Relaxed structures: In0.375Al0.5Ga0.125Sb/AlAs0.0625Sb0.9375 on GaSb(001)

Each layer is strained to the substrate's lattice, and an alloy is one quasirandom cell.

Bulk In0.375Al0.5Ga0.125Sb, strained in its (001) plane (8 Al, 2 Ga, 6 In and 16 Sb atoms), relaxed in r2SCAN+rVV10:
32
Lattice="8.6394 0 0 0 8.6394 0 0 0 12.9441" pbc="T T T"
Al 4.356 0.006 0.767
In 8.596 0.003 0.766
Al 4.351 4.316 0.766
Al 8.602 4.315 0.766
Sb 2.157 4.321 2.227
Sb 2.25 8.638 2.324
Sb 6.474 4.314 2.392
Sb 6.382 0.007 2.488
In 2.189 2.193 4.001
Ga 6.448 2.189 3.994
In 2.189 6.446 4.008
Al 6.445 6.451 4.007
Sb 8.549 2.162 5.574
Sb 8.556 6.479 5.591
Sb 4.409 2.252 5.671
Sb 4.4 6.385 5.692
In 4.343 0.007 7.32
In 8.618 0.008 7.323
Al 4.345 4.312 7.324
In 8.622 4.313 7.328
Sb 2.253 4.31 8.964
Sb 6.388 4.32 8.989
Sb 2.162 0.01 9.059
Sb 6.48 8.639 9.088
Ga 2.19 2.187 10.565
Al 6.454 2.189 10.556
Al 2.192 6.452 10.564
Al 6.454 6.45 10.56
Sb 4.331 2.162 12.149
Sb 8.635 2.252 12.056
Sb 8.629 6.385 12.064
Sb 4.338 6.479 12.16

A superlattice of the two layers (36 Al, 2 As, 3 Ga, 9 In and 46 Sb atoms), relaxed in r2SCAN:
96
Lattice="8.6394 0 0 0 8.6394 0 0 0 37.8879" pbc="T T T"
Al 4.332 4.317 0.731
Al 8.618 4.317 0.737
Al 4.365 0.004 0.779
In 8.587 0.001 0.827
Sb 2.157 4.321 2.223
Sb 2.264 8.638 2.344
Sb 6.471 4.317 2.356
Sb 6.367 0.003 2.521
In 2.193 2.2 4.01
Ga 6.444 2.203 3.999
In 2.194 6.44 4.017
Al 6.442 6.436 4.012
Sb 8.548 2.168 5.58
Sb 8.555 6.474 5.597
Sb 4.41 2.26 5.686
Sb 4.403 6.377 5.705
In 4.344 0.006 7.331
In 8.615 0.008 7.333
Al 4.344 4.312 7.344
In 8.619 4.315 7.343
Sb 2.253 4.313 8.981
Sb 6.385 4.32 9.006
Sb 2.162 0.008 9.077
Sb 6.478 8.638 9.106
Ga 2.192 2.192 10.585
Al 6.453 2.191 10.573
Al 2.194 6.448 10.589
Al 6.453 6.448 10.579
Sb 8.632 2.262 12.073
Sb 8.625 6.372 12.083
Sb 4.335 2.168 12.177
Sb 4.342 6.472 12.19
Al 4.358 0.005 13.732
In 8.597 0.002 13.706
Al 8.591 4.313 13.749
Al 4.36 4.315 13.758
Sb 2.153 4.32 15.201
Sb 2.237 -0.001 15.269
Sb 6.4 0.006 15.437
Sb 6.477 4.31 15.418
Ga 6.463 2.147 16.999
In 2.169 2.182 16.96
In 2.171 6.458 16.964
Al 6.465 6.49 16.999
Sb 4.384 2.149 18.637
Sb 8.569 2.136 18.608
Sb 4.384 6.494 18.648
Sb 8.573 6.507 18.617
Al 8.613 4.319 20.113
Al 0.081 0.004 20.207
Al 4.237 0.004 20.215
Al 4.343 4.318 20.152
As 2.157 0.003 21.639
Sb 2.148 4.316 21.646
Sb 6.481 0.001 21.688
Sb 6.488 4.32 21.708
Al 2.156 2.054 23.107
Al 2.156 6.584 23.102
Al 6.483 2.152 23.234
Al 6.483 6.488 23.232
Sb 0.032 2.142 24.729
Sb 4.288 2.143 24.722
Sb 0.032 6.498 24.726
Sb 4.287 6.496 24.72
Al 0.006 -0.001 26.295
Al 4.314 0 26.292
Al 0.021 4.32 26.271
Al 4.299 4.32 26.269
Sb 2.159 0 27.841
Sb 6.48 0 27.834
Sb 2.16 4.32 27.842
Sb 6.48 4.32 27.836
Al 6.482 2.142 29.407
Al 2.159 2.158 29.384
Al 2.159 6.482 29.385
Al 6.482 6.497 29.408
Sb 4.301 2.131 30.947
Sb 4.301 6.509 30.946
Sb 0.02 2.137 30.957
Sb 0.02 6.503 30.957
Al 4.309 4.32 32.441
Al 0.012 4.32 32.469
Al 0.112 0 32.562
Al 4.211 0 32.557
As 2.163 -0.001 34.025
Sb 6.48 0 33.993
Sb 2.177 4.321 34.015
Sb 6.464 4.32 33.978
Al 2.176 2.06 35.473
Al 6.466 2.163 35.525
Al 6.466 6.477 35.526
Al 2.176 6.58 35.477
Sb 0.004 2.211 37.015
Sb 0.002 6.427 37.019
Sb 4.318 2.137 37.08
Sb 4.322 6.503 37.084
